Relaxed structures: R-3m PdCoO2(01-12) on P63/mmc Tb(0001)

4 cells of PdCoO2(01-12) on 6 of Tb(0001), with [01-1-1] along [1-100]; the film is strained by +2.7% and −3.2% in the plane and +0.2% along its normal. The learned potential PET-MAD placed the film on the substrate, for up to three pairs of terminations. DFT then relaxed up to 6 Å on each side of the interface, with the rest of the substrate held and the rest of the film rigid, and the same atoms of each slab alone.

The interface (20 Co, 40 O, 20 Pd and 30 Tb atoms), relaxed in r2SCAN+rVV10:
110
Lattice="0 6.298 0 -10.9084 0 0 0 0 38.4" pbc="T T F"
Tb -9.09 1.037 7.455
Tb -5.454 1.037 7.455
Tb -1.818 1.037 7.455
Tb -7.272 4.186 7.455
Tb -3.636 4.186 7.455
Tb 0 4.186 7.455
Tb -7.272 2.096 10.19
Tb -3.636 2.096 10.19
Tb 0 2.096 10.19
Tb -9.09 5.245 10.19
Tb -5.454 5.245 10.19
Tb -1.818 5.245 10.19
Tb -9.09 1.05 13.048
Tb -5.454 1.05 13.048
Tb -1.818 1.05 13.048
Tb -7.272 4.199 13.048
Tb -3.636 4.199 13.048
Tb 0 4.199 13.048
Tb -9.092 5.232 15.717
Tb -5.454 5.225 15.724
Tb -7.275 2.055 15.848
Tb -1.789 5.233 15.8
Tb -0.009 2.049 15.915
Tb -3.629 2.163 15.883
Tb -7.278 4.345 18.645
Tb -10.684 4.312 18.766
Tb -3.82 4.31 18.907
Tb -8.983 1.093 19.004
Tb -5.627 1.132 19.067
O -3.732 0.15 19.179
Tb -1.729 0.966 19.798
O -8.862 5.086 20.056
O -5.795 5.033 20.156
O -0.822 5.208 20.426
Co -7.32 6.145 20.806
Pd -8.728 3.104 20.905
Co -10.208 6.221 20.915
Pd -5.969 3.087 20.967
Co -4.344 6.042 21.033
Pd -3.317 2.918 21.115
Pd -0.531 3.144 21.186
O -8.695 1.01 21.38
O -5.958 1.016 21.386
Co -2.329 4.955 21.415
O -3.143 0.934 21.609
O -0.461 1.15 21.616
O -7.306 5.661 22.831
O -10.022 5.664 22.89
O -4.584 5.662 22.867
O -1.822 5.646 23.04
Co -5.949 0.555 23.341
Co -8.659 0.55 23.351
Co -3.194 0.543 23.432
Co -0.464 0.567 23.404
Pd -9.998 3.739 23.446
Pd -7.305 3.733 23.393
Pd -4.6 3.72 23.416
Pd -1.839 3.708 23.571
O -1.842 1.739 23.938
O -10.008 1.763 23.911
O -7.3 1.758 23.883
O -4.578 1.752 23.897
O -8.657 0.106 25.207
O -5.935 0.107 25.201
O -0.473 0.102 25.243
O -3.213 0.105 25.259
Co -10.024 1.299 25.752
Co -7.296 1.299 25.752
Co -4.569 1.299 25.752
Co -1.842 1.299 25.752
Pd -8.659 4.449 25.753
Pd -5.932 4.449 25.753
Pd -3.205 4.449 25.753
Pd -0.478 4.449 25.753
O -8.659 2.489 26.274
O -5.932 2.489 26.274
O -3.205 2.489 26.274
O -0.478 2.489 26.274
O -10.023 0.842 27.587
O -7.296 0.842 27.587
O -4.569 0.842 27.587
O -1.842 0.842 27.587
Co -8.66 2.032 28.114
Co -5.933 2.032 28.114
Co -3.206 2.032 28.114
Co -0.479 2.032 28.114
Pd -10.023 5.189 28.082
Pd -7.296 5.189 28.082
Pd -4.569 5.189 28.082
Pd -1.841 5.189 28.082
O -10.023 3.228 28.602
O -7.296 3.228 28.602
O -4.569 3.228 28.602
O -1.841 3.228 28.602
O -8.658 1.618 29.994
O -5.931 1.618 29.994
O -3.204 1.618 29.994
O -0.477 1.618 29.994
Co -10.022 2.901 30.409
Co -7.295 2.901 30.409
Co -4.568 2.901 30.409
Co -1.841 2.901 30.409
Pd -8.657 5.902 30.396
Pd -5.93 5.902 30.396
Pd -3.203 5.902 30.396
Pd -0.476 5.902 30.396
O -8.659 3.987 30.936
O -5.932 3.987 30.936
O -3.205 3.987 30.936
O -0.478 3.987 30.936

The strained slab of R-3m PdCoO2(01-12) alone (20 Co, 40 O and 20 Pd atoms), relaxed in r2SCAN+rVV10:
80
Lattice="0 6.298 0 -10.9084 0 0 0 0 24" pbc="T T F"
O -8.671 4.933 6.831
O -5.944 4.933 6.831
O -3.217 4.933 6.831
O -0.49 4.933 6.831
Co -10.035 6.027 7.349
Co -7.307 6.027 7.349
Co -4.58 6.027 7.349
Co -1.853 6.027 7.349
Pd -8.671 3.02 7.359
Pd -5.944 3.02 7.359
Pd -3.217 3.02 7.359
Pd -0.49 3.02 7.359
O -8.671 1.006 7.784
O -5.944 1.006 7.784
O -3.217 1.006 7.784
O -0.49 1.006 7.784
O -10.035 5.684 9.159
O -7.308 5.684 9.159
O -4.58 5.684 9.159
O -1.853 5.684 9.159
Co -8.671 0.587 9.639
Co -5.944 0.587 9.639
Co -3.217 0.587 9.639
Co -0.49 0.587 9.639
Pd -10.035 3.729 9.661
Pd -7.308 3.729 9.661
Pd -4.58 3.729 9.661
Pd -1.853 3.729 9.661
O -10.035 1.783 10.159
O -7.308 1.783 10.159
O -4.581 1.783 10.159
O -1.853 1.783 10.159
O -8.671 0.134 11.487
O -5.944 0.134 11.487
O -3.217 0.134 11.487
O -0.49 0.134 11.487
Co -10.035 1.327 11.999
Co -7.308 1.327 11.999
Co -4.581 1.327 11.999
Co -1.854 1.327 11.999
Pd -8.671 4.477 12
Pd -5.944 4.477 12
Pd -3.216 4.477 12
Pd -0.489 4.477 12
O -8.671 2.517 12.522
O -5.944 2.517 12.522
O -3.216 2.517 12.522
O -0.489 2.517 12.522
O -10.035 0.87 13.835
O -7.308 0.87 13.835
O -4.581 0.87 13.835
O -1.854 0.87 13.835
Pd -10.034 5.217 14.329
Pd -7.307 5.217 14.329
Pd -4.58 5.217 14.329
Pd -1.853 5.217 14.329
Co -8.672 2.06 14.362
Co -5.945 2.06 14.362
Co -3.217 2.06 14.362
Co -0.49 2.06 14.362
O -10.034 3.256 14.849
O -7.307 3.256 14.849
O -4.58 3.256 14.849
O -1.853 3.256 14.849
O -8.67 1.646 16.241
O -5.943 1.646 16.241
O -3.216 1.646 16.241
O -0.489 1.646 16.241
Pd -8.669 5.929 16.644
Pd -5.942 5.929 16.644
Pd -3.215 5.929 16.644
Pd -0.487 5.929 16.644
Co -10.034 2.928 16.656
Co -7.306 2.928 16.656
Co -4.579 2.928 16.656
Co -1.852 2.928 16.656
O -8.671 4.015 17.184
O -5.943 4.015 17.184
O -3.216 4.015 17.184
O -0.489 4.015 17.184
